Relaxed structures from a DFT study of Hf(OMe)4 adsorbed on TiN(111), with a full layer of O in the places of the next N, and H on one O in three

They can include metastable forms and reference structures, such as a clean host or a free molecule. Learned potentials proposed many of the starting structures, and made any amorphous part.

A slab (C4H16HfN36O28Ti48), relaxed in r2SCAN+rVV10 with the first 48 atoms held:
133
Lattice="10.3475 0 0 -5.1737 8.9612 0 0 0 34" pbc="T T F"
O 1.725 0 5
O 6.898 0 5
O -0.862 1.494 5
O 4.311 1.494 5
O 1.725 2.987 5
O 6.898 2.987 5
O -0.862 4.481 5
O 4.311 4.481 5
O -3.449 5.974 5
O 1.725 5.974 5
O -0.862 7.468 5
O 4.311 7.468 5
Ti 3.449 0 5.95
Ti 8.623 0 5.95
Ti 0.862 1.494 5.95
Ti 6.036 1.494 5.95
Ti -1.725 2.987 5.95
Ti 3.449 2.987 5.95
Ti 0.862 4.481 5.95
Ti 6.036 4.481 5.95
Ti -1.725 5.974 5.95
Ti 3.449 5.974 5.95
Ti -4.311 7.468 5.95
Ti 0.862 7.468 5.95
N 0 0 7.17
N 5.174 0 7.17
N 2.587 1.494 7.17
N 7.761 1.494 7.17
N 0 2.987 7.17
N 5.174 2.987 7.17
N -2.587 4.481 7.17
N 2.587 4.481 7.17
N 0 5.974 7.17
N 5.174 5.974 7.17
N -2.587 7.468 7.17
N 2.587 7.468 7.17
Ti 1.725 0 8.389
Ti 6.898 0 8.389
Ti -0.862 1.494 8.389
Ti 4.311 1.494 8.389
Ti 1.725 2.987 8.389
Ti 6.898 2.987 8.389
Ti -0.862 4.481 8.389
Ti 4.311 4.481 8.389
Ti -3.449 5.974 8.389
Ti 1.725 5.974 8.389
Ti -0.862 7.468 8.389
Ti 4.311 7.468 8.389
N 0.859 1.496 9.614
N 6.035 1.497 9.617
N -1.721 2.988 9.617
N 3.453 2.988 9.615
N 0.861 4.478 9.612
N 6.036 4.477 9.614
N -1.725 5.979 9.617
N 3.447 5.978 9.614
N -4.308 7.467 9.617
N 0.865 7.47 9.615
N -1.728 8.959 9.616
N 3.447 8.959 9.616
Ti 0.003 0 10.838
Ti 2.585 1.499 10.841
Ti 7.76 1.493 10.84
Ti -2.589 4.482 10.84
Ti 2.587 4.479 10.823
Ti 0.002 5.971 10.839
Ti 5.168 5.971 10.839
Ti -0.002 8.957 10.838
Ti 0.007 2.993 10.863
Ti 5.171 2.99 10.86
Ti -2.586 7.471 10.854
Ti 2.589 7.465 10.86
N -0.861 1.497 12.073
N 4.32 1.498 12.062
N 1.716 2.987 12.06
N 6.893 2.987 12.074
N -0.862 4.47 12.063
N 4.316 4.474 12.06
N -3.444 5.983 12.072
N 1.727 5.98 12.059
N -0.875 7.469 12.074
N 4.301 7.473 12.062
N -3.443 8.95 12.073
N 1.728 8.957 12.074
Ti 3.397 2.978 13.218
Ti 0.877 4.529 13.222
Ti 3.487 5.939 13.22
Ti 3.481 0.084 13.263
Ti 8.654 0.054 13.281
Ti 0.89 1.433 13.256
Ti 6.07 1.444 13.274
Ti 8.563 2.986 13.273
Ti 6.077 4.535 13.263
Ti -1.666 5.907 13.257
Ti 0.796 7.478 13.257
Ti 5.951 7.455 13.255
O 2.581 1.505 14.276
O 7.759 1.49 14.275
O 0.005 2.986 14.327
O 5.168 2.99 14.326
O -2.589 4.484 14.273
O 0.013 5.97 14.275
O 5.163 5.961 14.276
O 2.583 7.46 14.326
O -5.171 8.956 14.273
O -0.006 8.957 14.273
O 2.586 4.48 14.446
O -2.588 7.465 14.383
H 0.292 3.107 15.312
H 4.915 3.176 15.31
H 2.544 7.145 15.311
H -2.593 7.459 15.345
O 0.925 3.349 16.591
O 4.389 3.603 16.59
Hf 2.584 4.478 16.611
O 2.434 6.48 16.586
H 0.332 1.485 17.241
H 6.298 4.025 17.245
H 1.107 7.926 17.213
C 0.262 2.535 17.54
C 5.426 3.433 17.539
C 2.046 7.461 17.529
H 5.718 2.38 17.581
H -0.795 2.813 17.589
H 2.814 8.237 17.591
H 0.712 2.661 18.528
H 5.09 3.751 18.529
O 2.582 4.483 18.543
H 1.912 7.009 18.515
C 2.577 4.503 19.933
H 2.96 3.561 20.34
H 1.561 4.65 20.319
H 3.205 5.317 20.316

A slab (C4H16HfN36O28Ti48), relaxed in r2SCAN+rVV10 with the first 48 atoms held:
133
Lattice="10.3475 0 0 -5.1737 8.9612 0 0 0 34" pbc="T T F"
O 1.725 0 5
O 6.898 0 5
O -0.862 1.494 5
O 4.311 1.494 5
O 1.725 2.987 5
O 6.898 2.987 5
O -0.862 4.481 5
O 4.311 4.481 5
O -3.449 5.974 5
O 1.725 5.974 5
O -0.862 7.468 5
O 4.311 7.468 5
Ti 3.449 0 5.95
Ti 8.623 0 5.95
Ti 0.862 1.494 5.95
Ti 6.036 1.494 5.95
Ti -1.725 2.987 5.95
Ti 3.449 2.987 5.95
Ti 0.862 4.481 5.95
Ti 6.036 4.481 5.95
Ti -1.725 5.974 5.95
Ti 3.449 5.974 5.95
Ti -4.311 7.468 5.95
Ti 0.862 7.468 5.95
N 0 0 7.17
N 5.174 0 7.17
N 2.587 1.494 7.17
N 7.761 1.494 7.17
N 0 2.987 7.17
N 5.174 2.987 7.17
N -2.587 4.481 7.17
N 2.587 4.481 7.17
N 0 5.974 7.17
N 5.174 5.974 7.17
N -2.587 7.468 7.17
N 2.587 7.468 7.17
Ti 1.725 0 8.389
Ti 6.898 0 8.389
Ti -0.862 1.494 8.389
Ti 4.311 1.494 8.389
Ti 1.725 2.987 8.389
Ti 6.898 2.987 8.389
Ti -0.862 4.481 8.389
Ti 4.311 4.481 8.389
Ti -3.449 5.974 8.389
Ti 1.725 5.974 8.389
Ti -0.862 7.468 8.389
Ti 4.311 7.468 8.389
N 0.863 1.498 9.615
N 6.035 1.498 9.615
N -1.721 2.987 9.614
N 3.453 2.988 9.617
N 0.861 4.478 9.616
N 6.032 4.479 9.614
N -1.727 5.977 9.618
N 3.448 5.978 9.617
N -4.307 7.469 9.617
N 0.866 7.466 9.614
N -1.725 8.957 9.616
N 3.447 8.959 9.612
Ti 5.18 0.001 10.841
Ti 10.344 0.001 10.839
Ti 2.583 1.49 10.839
Ti 7.759 1.493 10.823
Ti 2.587 4.48 10.839
Ti 7.76 4.474 10.839
Ti -0.002 5.977 10.838
Ti 5.176 5.973 10.84
Ti -0.003 2.988 10.86
Ti 5.178 2.986 10.86
Ti -2.585 7.47 10.854
Ti 2.588 7.477 10.863
N -0.858 1.499 12.059
N 4.312 1.503 12.062
N 1.718 2.987 12.074
N 6.89 2.989 12.06
N -0.853 4.474 12.062
N 4.315 4.476 12.074
N -3.445 5.983 12.073
N 1.727 5.978 12.073
N -0.874 7.468 12.074
N 4.302 7.463 12.062
N -3.442 8.951 12.074
N 1.728 8.953 12.061
Ti 8.657 0.037 13.22
Ti 6.054 1.444 13.216
Ti 8.573 3.002 13.218
Ti 3.507 0.069 13.262
Ti 0.905 1.441 13.262
Ti 3.39 2.992 13.272
Ti 0.895 4.534 13.278
Ti 6.063 4.544 13.267
Ti -1.693 5.894 13.254
Ti 3.477 5.922 13.271
Ti 0.795 7.46 13.261
Ti 5.949 7.485 13.256
O 5.187 0.001 14.276
O 10.336 0.009 14.275
O 2.588 1.487 14.273
O -0.003 2.979 14.326
O 5.179 2.985 14.326
O 2.585 4.478 14.275
O 7.755 4.465 14.276
O -0.007 5.971 14.273
O 5.176 5.976 14.273
O 2.581 7.47 14.326
O 7.76 1.492 14.448
O -2.588 7.465 14.382
H -0.278 2.832 15.311
H 5.441 2.818 15.31
H -2.591 7.458 15.345
H 2.593 7.78 15.312
Hf 7.762 1.492 16.61
O -0.864 2.523 16.595
O 6.006 2.466 16.595
O 2.626 8.445 16.595
H 0.998 2.906 17.381
H 4.753 3.897 17.377
H 2.088 6.622 17.381
H 3.805 7.045 17.55
H 4.201 2.219 17.565
C 5.078 2.873 17.583
C -0.053 3.135 17.58
H -0.184 4.221 17.551
C 2.785 7.442 17.579
O 7.763 1.491 18.543
H -0.32 2.766 18.573
H 5.537 2.834 18.574
H 2.586 7.85 18.573
C 7.761 1.488 19.933
H 8.58 0.873 20.325
H 6.819 1.085 20.323
H 7.883 2.504 20.328

A slab (C4H16HfN36O28Ti48), relaxed in r2SCAN+rVV10 with the first 48 atoms held:
133
Lattice="10.3475 0 0 -5.1737 8.9612 0 0 0 34" pbc="T T F"
O 1.725 0 5
O 6.898 0 5
O -0.862 1.494 5
O 4.311 1.494 5
O 1.725 2.987 5
O 6.898 2.987 5
O -0.862 4.481 5
O 4.311 4.481 5
O -3.449 5.974 5
O 1.725 5.974 5
O -0.862 7.468 5
O 4.311 7.468 5
Ti 3.449 0 5.95
Ti 8.623 0 5.95
Ti 0.862 1.494 5.95
Ti 6.036 1.494 5.95
Ti -1.725 2.987 5.95
Ti 3.449 2.987 5.95
Ti 0.862 4.481 5.95
Ti 6.036 4.481 5.95
Ti -1.725 5.974 5.95
Ti 3.449 5.974 5.95
Ti -4.311 7.468 5.95
Ti 0.862 7.468 5.95
N 0 0 7.17
N 5.174 0 7.17
N 2.587 1.494 7.17
N 7.761 1.494 7.17
N 0 2.987 7.17
N 5.174 2.987 7.17
N -2.587 4.481 7.17
N 2.587 4.481 7.17
N 0 5.974 7.17
N 5.174 5.974 7.17
N -2.587 7.468 7.17
N 2.587 7.468 7.17
Ti 1.725 0 8.389
Ti 6.898 0 8.389
Ti -0.862 1.494 8.389
Ti 4.311 1.494 8.389
Ti 1.725 2.987 8.389
Ti 6.898 2.987 8.389
Ti -0.862 4.481 8.389
Ti 4.311 4.481 8.389
Ti -3.449 5.974 8.389
Ti 1.725 5.974 8.389
Ti -0.862 7.468 8.389
Ti 4.311 7.468 8.389
N 0.861 1.497 9.617
N 6.033 1.496 9.614
N -1.721 2.988 9.615
N 3.453 2.988 9.617
N 0.863 4.477 9.613
N 6.035 4.478 9.612
N -1.726 5.978 9.614
N 3.449 5.979 9.617
N -4.308 7.471 9.615
N 0.866 7.467 9.618
N -1.726 8.959 9.616
N 3.446 8.96 9.616
Ti 5.177 0 10.839
Ti 2.586 1.494 10.84
Ti 7.758 1.499 10.841
Ti -2.587 4.479 10.823
Ti 2.585 4.483 10.84
Ti -0.005 5.97 10.839
Ti 5.176 5.972 10.839
Ti 5.172 8.956 10.839
Ti -0.003 2.991 10.86
Ti 5.181 2.993 10.863
Ti -2.585 7.465 10.86
Ti 2.588 7.471 10.854
N -0.855 1.498 12.061
N 4.314 1.497 12.073
N 1.718 2.988 12.074
N 6.889 2.985 12.061
N -0.856 4.474 12.061
N 4.312 4.471 12.062
N -3.447 5.981 12.06
N 1.73 5.981 12.073
N -0.872 7.472 12.061
N 4.299 7.469 12.074
N -3.447 8.955 12.074
N 1.73 8.951 12.074
Ti 8.57 2.979 13.215
Ti 6.052 4.529 13.219
Ti -1.687 5.938 13.217
Ti 3.478 0.055 13.277
Ti 8.653 0.084 13.261
Ti 0.897 1.445 13.271
Ti 6.063 1.431 13.264
Ti 3.39 2.985 13.27
Ti 0.905 4.536 13.271
Ti 3.508 5.908 13.255
Ti 0.777 7.454 13.253
Ti 5.968 7.479 13.265
O 10.339 0 14.273
O 2.585 1.49 14.272
O 7.755 1.505 14.277
O -0.002 2.991 14.327
O 5.178 2.982 14.328
O 2.59 4.484 14.274
O -0.011 5.962 14.277
O 5.187 5.969 14.277
O -2.594 7.463 14.326
O -0.001 8.951 14.274
O 7.76 4.481 14.437
O 2.585 7.465 14.383
H -0.298 3.096 15.31
H 5.419 3.182 15.311
H -2.542 7.151 15.31
H 2.581 7.46 15.345
O -0.971 3.295 16.583
O 5.923 3.672 16.58
Hf 7.76 4.48 16.609
O -2.37 6.475 16.576
H 4.024 4.349 17.011
H -0.848 7.8 17.002
H -0.583 1.329 17.067
C -0.448 2.333 17.482
C 4.816 3.742 17.461
C -1.76 7.403 17.457
H 0.621 2.509 17.627
H 4.426 2.737 17.641
H -2.446 8.233 17.648
H -0.957 2.4 18.447
H 5.116 4.185 18.414
H -1.513 6.92 18.406
O -2.59 4.49 18.54
C -2.612 4.533 19.928
H 7.091 3.745 20.334
H -1.606 4.393 20.34
H -2.992 5.498 20.284

A slab (C4H16HfN36O28Ti48), relaxed in r2SCAN+rVV10 with the first 48 atoms held:
133
Lattice="10.3475 0 0 -5.1737 8.9612 0 0 0 34" pbc="T T F"
O 1.725 0 5
O 6.898 0 5
O -0.862 1.494 5
O 4.311 1.494 5
O 1.725 2.987 5
O 6.898 2.987 5
O -0.862 4.481 5
O 4.311 4.481 5
O -3.449 5.974 5
O 1.725 5.974 5
O -0.862 7.468 5
O 4.311 7.468 5
Ti 3.449 0 5.95
Ti 8.623 0 5.95
Ti 0.862 1.494 5.95
Ti 6.036 1.494 5.95
Ti -1.725 2.987 5.95
Ti 3.449 2.987 5.95
Ti 0.862 4.481 5.95
Ti 6.036 4.481 5.95
Ti -1.725 5.974 5.95
Ti 3.449 5.974 5.95
Ti -4.311 7.468 5.95
Ti 0.862 7.468 5.95
N 0 0 7.17
N 5.174 0 7.17
N 2.587 1.494 7.17
N 7.761 1.494 7.17
N 0 2.987 7.17
N 5.174 2.987 7.17
N -2.587 4.481 7.17
N 2.587 4.481 7.17
N 0 5.974 7.17
N 5.174 5.974 7.17
N -2.587 7.468 7.17
N 2.587 7.468 7.17
Ti 1.725 0 8.389
Ti 6.898 0 8.389
Ti -0.862 1.494 8.389
Ti 4.311 1.494 8.389
Ti 1.725 2.987 8.389
Ti 6.898 2.987 8.389
Ti -0.862 4.481 8.389
Ti 4.311 4.481 8.389
Ti -3.449 5.974 8.389
Ti 1.725 5.974 8.389
Ti -0.862 7.468 8.389
Ti 4.311 7.468 8.389
N 0.86 1.496 9.618
N 6.034 1.497 9.617
N -1.721 2.989 9.617
N 3.452 2.985 9.614
N 0.862 4.477 9.616
N 6.034 4.478 9.612
N -1.724 5.978 9.615
N 3.448 5.978 9.615
N -4.308 7.468 9.614
N 0.866 7.469 9.617
N -1.726 8.958 9.616
N 3.446 8.96 9.613
Ti 5.174 -0.001 10.84
Ti 2.585 1.496 10.838
Ti 7.763 1.492 10.84
Ti 2.593 4.481 10.841
Ti 7.757 4.482 10.839
Ti -0.004 5.97 10.839
Ti 5.172 5.973 10.823
Ti 5.173 8.955 10.839
Ti 0.002 2.99 10.854
Ti 5.175 2.996 10.863
Ti -2.59 7.468 10.86
Ti 2.591 7.467 10.86
N -0.858 1.502 12.073
N 4.313 1.497 12.073
N 1.712 2.987 12.074
N 6.889 2.983 12.062
N -0.855 4.471 12.075
N 4.315 4.472 12.06
N -3.445 5.979 12.059
N 1.725 5.983 12.062
N -0.869 7.468 12.074
N 4.303 7.469 12.06
N -3.44 8.955 12.062
N 1.728 8.956 12.074
Ti 6.07 4.518 13.22
Ti 3.468 5.924 13.216
Ti 5.986 7.483 13.218
Ti 3.481 0.053 13.278
Ti 8.649 0.064 13.268
Ti 0.893 1.413 13.254
Ti 6.064 1.441 13.271
Ti 3.382 2.979 13.261
Ti 8.535 3.005 13.256
Ti 0.92 4.549 13.262
Ti -1.682 5.921 13.262
Ti 0.803 7.473 13.272
O 2.58 1.49 14.273
O 7.762 1.496 14.273
O 5.168 2.989 14.326
O 2.6 4.481 14.276
O 7.749 4.49 14.275
O 0.002 5.967 14.273
O -2.591 7.459 14.326
O 2.592 7.466 14.325
O 5.167 8.945 14.276
O -0.002 8.959 14.274
O -0.002 2.984 14.383
O 5.173 5.973 14.447
H -0.004 2.976 15.345
H 5.183 3.296 15.312
H -2.868 7.314 15.311
H 2.854 7.293 15.31
O 5.229 3.96 16.596
Hf 5.173 5.966 16.61
O 3.405 6.918 16.592
O -3.462 7.013 16.595
H 4.663 2.175 17.449
H 1.547 6.608 17.433
H -1.611 7.349 17.431
H 6.408 2.503 17.457
H 2.13 8.285 17.453
H -2.735 8.724 17.489
C 5.419 2.956 17.574
C 2.43 7.24 17.567
C -2.657 7.636 17.578
O 5.17 5.966 18.543
H 5.334 3.382 18.576
H 2.834 7.089 18.571
H -2.976 7.332 18.578
C 5.159 5.977 19.933
H 4.292 5.43 20.323
H 6.064 5.507 20.337
H 5.112 7.003 20.318

A slab (C4H16HfN36O28Ti48), relaxed in r2SCAN+rVV10 with the first 48 atoms held:
133
Lattice="10.3475 0 0 -5.1737 8.9612 0 0 0 34" pbc="T T F"
O 1.725 0 5
O 6.898 0 5
O -0.862 1.494 5
O 4.311 1.494 5
O 1.725 2.987 5
O 6.898 2.987 5
O -0.862 4.481 5
O 4.311 4.481 5
O -3.449 5.974 5
O 1.725 5.974 5
O -0.862 7.468 5
O 4.311 7.468 5
Ti 3.449 0 5.95
Ti 8.623 0 5.95
Ti 0.862 1.494 5.95
Ti 6.036 1.494 5.95
Ti -1.725 2.987 5.95
Ti 3.449 2.987 5.95
Ti 0.862 4.481 5.95
Ti 6.036 4.481 5.95
Ti -1.725 5.974 5.95
Ti 3.449 5.974 5.95
Ti -4.311 7.468 5.95
Ti 0.862 7.468 5.95
N 0 0 7.17
N 5.174 0 7.17
N 2.587 1.494 7.17
N 7.761 1.494 7.17
N 0 2.987 7.17
N 5.174 2.987 7.17
N -2.587 4.481 7.17
N 2.587 4.481 7.17
N 0 5.974 7.17
N 5.174 5.974 7.17
N -2.587 7.468 7.17
N 2.587 7.468 7.17
Ti 1.725 0 8.389
Ti 6.898 0 8.389
Ti -0.862 1.494 8.389
Ti 4.311 1.494 8.389
Ti 1.725 2.987 8.389
Ti 6.898 2.987 8.389
Ti -0.862 4.481 8.389
Ti 4.311 4.481 8.389
Ti -3.449 5.974 8.389
Ti 1.725 5.974 8.389
Ti -0.862 7.468 8.389
Ti 4.311 7.468 8.389
N 8.618 -0.001 9.615
N 0.863 1.493 9.618
N 6.034 1.499 9.62
N -1.719 2.986 9.616
N 3.453 2.984 9.616
N 0.864 4.474 9.614
N 6.035 4.481 9.613
N -1.722 5.976 9.613
N 3.447 5.981 9.616
N -4.31 7.467 9.614
N 0.864 7.471 9.616
N -1.724 8.96 9.612
Ti 5.176 0.006 10.844
Ti 2.592 1.491 10.846
Ti 0.006 2.983 10.846
Ti 2.597 4.48 10.846
Ti 7.759 4.474 10.834
Ti 0.007 5.964 10.831
Ti 5.167 5.971 10.826
Ti 5.168 8.953 10.844
Ti 7.76 1.493 10.852
Ti 5.178 3.007 10.858
Ti -2.589 7.469 10.852
Ti 2.581 7.471 10.854
N -3.449 5.978 12.05
N 1.742 -0.001 12.055
N -0.86 1.5 12.075
N 4.312 1.492 12.084
N 1.71 2.988 12.07
N 6.883 2.981 12.067
N -0.859 4.474 12.067
N 4.317 4.468 12.067
N 1.722 5.985 12.057
N -0.868 7.473 12.062
N 4.31 7.47 12.071
N 1.734 8.953 12.08
Ti 0.892 1.422 13.246
Ti 8.541 3.001 13.25
Ti 6.081 4.516 13.215
Ti 3.451 5.929 13.195
Ti -4.298 7.513 13.236
Ti 3.445 0.008 13.326
Ti 8.653 0.066 13.285
Ti 6.059 1.428 13.269
Ti 3.372 2.981 13.258
Ti 0.908 4.55 13.254
Ti -1.701 5.959 13.257
Ti 0.796 7.477 13.262
O 2.583 1.49 14.275
O 7.761 1.5 14.273
O -2.59 4.488 14.254
O 2.592 4.479 14.259
O -0.006 5.964 14.272
O -2.584 7.444 14.3
O 5.17 8.943 14.276
O -0.011 8.956 14.275
O -0.001 2.985 14.387
O 5.171 3.011 14.401
O 5.177 6.001 14.413
O 2.575 7.455 14.369
H 0.005 2.95 15.349
H 2.645 7.199 15.334
H 5.165 3.14 15.364
H -2.687 6.742 15.744
H 1.225 5.497 16.351
Hf 5.074 6.174 16.443
H -1.096 5.491 16.529
O -3.024 6.227 16.534
H 1.101 0.622 16.552
O 3.104 6.282 16.639
H -2.369 4.274 16.768
C -2.053 5.288 17.009
C 2.045 5.458 17.073
H 2.375 4.418 17.164
O 5.258 4.371 17.164
O 5.336 7.9 17.26
C 1.042 0.007 17.456
H 6.071 2.557 17.7
H -3.121 8.61 17.687
H 1.679 5.807 18.044
C 5.547 3.41 18.146
H -1.957 5.411 18.089
H 0.695 0.628 18.289
H 4.624 3.043 18.605
H 6.183 3.826 18.934

A slab (C4H16HfN36O28Ti48), relaxed in rev-vdW-DF2 with the first 48 atoms held:
133
Lattice="10.362 0 0 -5.181 8.9737 0 0 0 34.0476" pbc="T T F"
O 1.727 0 5.007
O 6.908 0 5.007
O -0.863 1.496 5.007
O 4.317 1.496 5.007
O 1.727 2.991 5.007
O 6.908 2.991 5.007
O -0.863 4.487 5.007
O 4.317 4.487 5.007
O -3.454 5.982 5.007
O 1.727 5.982 5.007
O -0.863 7.479 5.007
O 4.317 7.479 5.007
Ti 3.454 0 5.958
Ti 8.635 0 5.958
Ti 0.863 1.496 5.958
Ti 6.045 1.496 5.958
Ti -1.727 2.991 5.958
Ti 3.454 2.991 5.958
Ti 0.863 4.487 5.958
Ti 6.045 4.487 5.958
Ti -1.727 5.982 5.958
Ti 3.454 5.982 5.958
Ti -4.317 7.479 5.958
Ti 0.863 7.479 5.958
N 0 0 7.18
N 5.181 0 7.18
N 2.591 1.496 7.18
N 7.772 1.496 7.18
N 0 2.991 7.18
N 5.181 2.991 7.18
N -2.591 4.487 7.18
N 2.591 4.487 7.18
N 0 5.982 7.18
N 5.181 5.982 7.18
N -2.591 7.479 7.18
N 2.591 7.479 7.18
Ti 1.727 0 8.401
Ti 6.908 0 8.401
Ti -0.863 1.496 8.401
Ti 4.317 1.496 8.401
Ti 1.727 2.991 8.401
Ti 6.908 2.991 8.401
Ti -0.863 4.487 8.401
Ti 4.317 4.487 8.401
Ti -3.454 5.982 8.401
Ti 1.727 5.982 8.401
Ti -0.863 7.479 8.401
Ti 4.317 7.479 8.401
N 0.861 1.498 9.631
N 6.043 1.5 9.63
N -1.723 2.993 9.63
N 3.457 2.99 9.627
N 0.864 4.484 9.629
N 6.043 4.485 9.626
N -1.726 5.987 9.628
N 3.453 5.987 9.628
N -4.314 7.479 9.628
N 0.867 7.479 9.63
N -1.729 8.971 9.629
N 3.45 8.973 9.627
Ti 5.18 5.982 10.84
Ti 5.181 0 10.854
Ti 2.589 1.499 10.853
Ti 7.774 1.495 10.855
Ti 0.002 2.994 10.869
Ti 5.181 2.999 10.876
Ti -2.593 4.489 10.854
Ti 2.596 4.487 10.855
Ti -0.003 5.979 10.853
Ti -2.593 7.478 10.874
Ti 2.595 7.478 10.874
Ti 5.179 8.969 10.854
N -0.86 1.505 12.087
N 4.319 1.5 12.087
N 1.715 2.991 12.088
N 6.898 2.989 12.077
N -0.856 4.477 12.089
N 4.321 4.478 12.075
N -3.449 5.989 12.074
N 1.728 5.992 12.076
N -0.87 7.479 12.088
N 4.308 7.48 12.075
N -3.446 8.967 12.077
N 1.73 8.969 12.088
Ti 6.078 4.526 13.238
Ti 3.474 5.934 13.234
Ti 5.994 7.491 13.237
Ti 3.486 0.052 13.294
Ti 8.662 0.063 13.283
Ti 0.894 1.416 13.271
Ti 6.072 1.444 13.288
Ti 3.388 2.985 13.277
Ti 8.549 3.008 13.273
Ti 0.92 4.556 13.279
Ti -1.686 5.93 13.278
Ti 0.804 7.484 13.288
O 2.583 1.491 14.3
O 7.772 1.499 14.3
O 2.602 4.488 14.302
O 7.76 4.495 14.301
O 0.003 5.976 14.3
O -0.002 8.972 14.301
O 5.176 8.959 14.302
O -0.002 2.989 14.408
O 5.175 2.995 14.351
O -2.594 7.469 14.351
O 2.596 7.477 14.35
O 5.18 5.981 14.476
H 5.202 3.3 15.348
H -2.875 7.338 15.347
H 2.847 7.297 15.346
H -0.004 2.983 15.381
O 5.3 3.964 16.642
O 3.371 6.879 16.64
O -3.499 7.093 16.64
Hf 5.179 5.979 16.66
H 6.607 2.489 17.287
H 1.437 6.488 17.276
H -2.872 8.963 17.28
H 4.875 2.196 17.635
C 5.661 2.969 17.59
C 2.327 7.06 17.588
H -1.757 7.608 17.637
C -2.818 7.905 17.588
H 2.056 8.128 17.642
H 5.785 3.417 18.588
O 5.179 5.981 18.6
H 2.649 6.718 18.583
H -3.271 7.793 18.585
C 5.178 5.984 19.996
H 4.555 5.162 20.392
H 6.201 5.858 20.392
H 4.776 6.935 20.389

A slab (C4H16HfN36O28Ti48), relaxed in vdW-DF2 with the first 48 atoms held:
133
Lattice="10.6041 0 0 -5.3021 9.1834 0 0 0 34.8432" pbc="T T F"
O 1.768 0 5.124
O 7.069 0 5.124
O -0.883 1.531 5.124
O 4.418 1.531 5.124
O 1.768 3.061 5.124
O 7.069 3.061 5.124
O -0.883 4.592 5.124
O 4.418 4.592 5.124
O -3.535 6.122 5.124
O 1.768 6.122 5.124
O -0.883 7.653 5.124
O 4.418 7.653 5.124
Ti 3.534 0 6.098
Ti 8.837 0 6.098
Ti 0.883 1.531 6.098
Ti 6.186 1.531 6.098
Ti -1.768 3.061 6.098
Ti 3.534 3.061 6.098
Ti 0.883 4.592 6.098
Ti 6.186 4.592 6.098
Ti -1.768 6.122 6.098
Ti 3.534 6.122 6.098
Ti -4.418 7.653 6.098
Ti 0.883 7.653 6.098
N 0 0 7.348
N 5.302 0 7.348
N 2.651 1.531 7.348
N 7.953 1.531 7.348
N 0 3.061 7.348
N 5.302 3.061 7.348
N -2.651 4.592 7.348
N 2.651 4.592 7.348
N 0 6.122 7.348
N 5.302 6.122 7.348
N -2.651 7.653 7.348
N 2.651 7.653 7.348
Ti 1.768 0 8.597
Ti 7.069 0 8.597
Ti -0.883 1.531 8.597
Ti 4.418 1.531 8.597
Ti 1.768 3.061 8.597
Ti 7.069 3.061 8.597
Ti -0.883 4.592 8.597
Ti 4.418 4.592 8.597
Ti -3.535 6.122 8.597
Ti 1.768 6.122 8.597
Ti -0.883 7.653 8.597
Ti 4.418 7.653 8.597
N 6.183 4.589 9.849
N 0.881 1.533 9.855
N 6.184 1.535 9.854
N -1.763 3.064 9.854
N 3.539 3.06 9.851
N 0.884 4.588 9.853
N -1.767 6.128 9.851
N 3.533 6.127 9.851
N -4.414 7.653 9.851
N 0.888 7.654 9.854
N -1.769 9.18 9.853
N 3.531 9.181 9.85
Ti 5.302 0 11.101
Ti 2.651 1.536 11.096
Ti 7.957 1.528 11.098
Ti 0.002 3.065 11.126
Ti 5.304 3.072 11.139
Ti 2.659 4.592 11.101
Ti 7.949 4.596 11.1
Ti -0.006 6.119 11.097
Ti 5.301 6.122 11.08
Ti -2.655 7.654 11.137
Ti 2.657 7.652 11.136
Ti 5.3 9.175 11.1
N -0.881 1.538 12.368
N 4.419 1.534 12.368
N 1.757 3.06 12.37
N 7.062 3.059 12.359
N -0.877 4.583 12.37
N 4.423 4.587 12.358
N -3.533 6.128 12.357
N 1.768 6.128 12.358
N -0.889 7.652 12.369
N 4.412 7.652 12.358
N -3.529 9.178 12.358
N 1.771 9.18 12.369
Ti 3.571 6.064 13.547
Ti 6.119 7.658 13.549
Ti 3.576 0.064 13.605
Ti 8.868 0.081 13.6
Ti 0.919 1.436 13.583
Ti 6.219 1.467 13.597
Ti 3.452 3.05 13.592
Ti 8.736 3.083 13.585
Ti 0.952 4.672 13.592
Ti 6.221 4.651 13.552
Ti -1.712 6.058 13.594
Ti 0.812 7.661 13.598
O 2.642 1.524 14.61
O 7.954 1.537 14.609
O -2.657 4.603 14.607
O 2.662 4.588 14.607
O 0.006 6.116 14.609
O -0.002 9.182 14.61
O 5.293 9.172 14.607
O -0.001 3.06 14.719
O 5.294 3.063 14.664
O -2.651 7.644 14.664
O 2.656 7.655 14.664
O 5.302 6.121 14.796
H 5.335 3.331 15.641
H -2.906 7.544 15.64
H 2.866 7.482 15.64
H -0.003 3.054 15.689
O 5.511 4.089 17.021
O 3.437 6.956 17.023
O -3.65 7.32 17.022
Hf 5.301 6.121 17.076
H 2.202 0.067 17.575
H 6.89 2.634 17.585
H 1.49 6.511 17.613
C 5.968 3.091 17.959
C 2.354 7.083 17.968
C -3.025 8.227 17.955
H 5.205 2.314 18.061
H -1.967 7.967 18.059
H 2.069 8.137 18.053
H 6.157 3.543 18.935
H 2.658 6.711 18.949
H -3.51 8.164 18.931
O 5.302 6.121 19.042
C 5.326 6.111 20.458
H 5.094 5.11 20.839
H 6.315 6.4 20.828
H 4.587 6.813 20.86
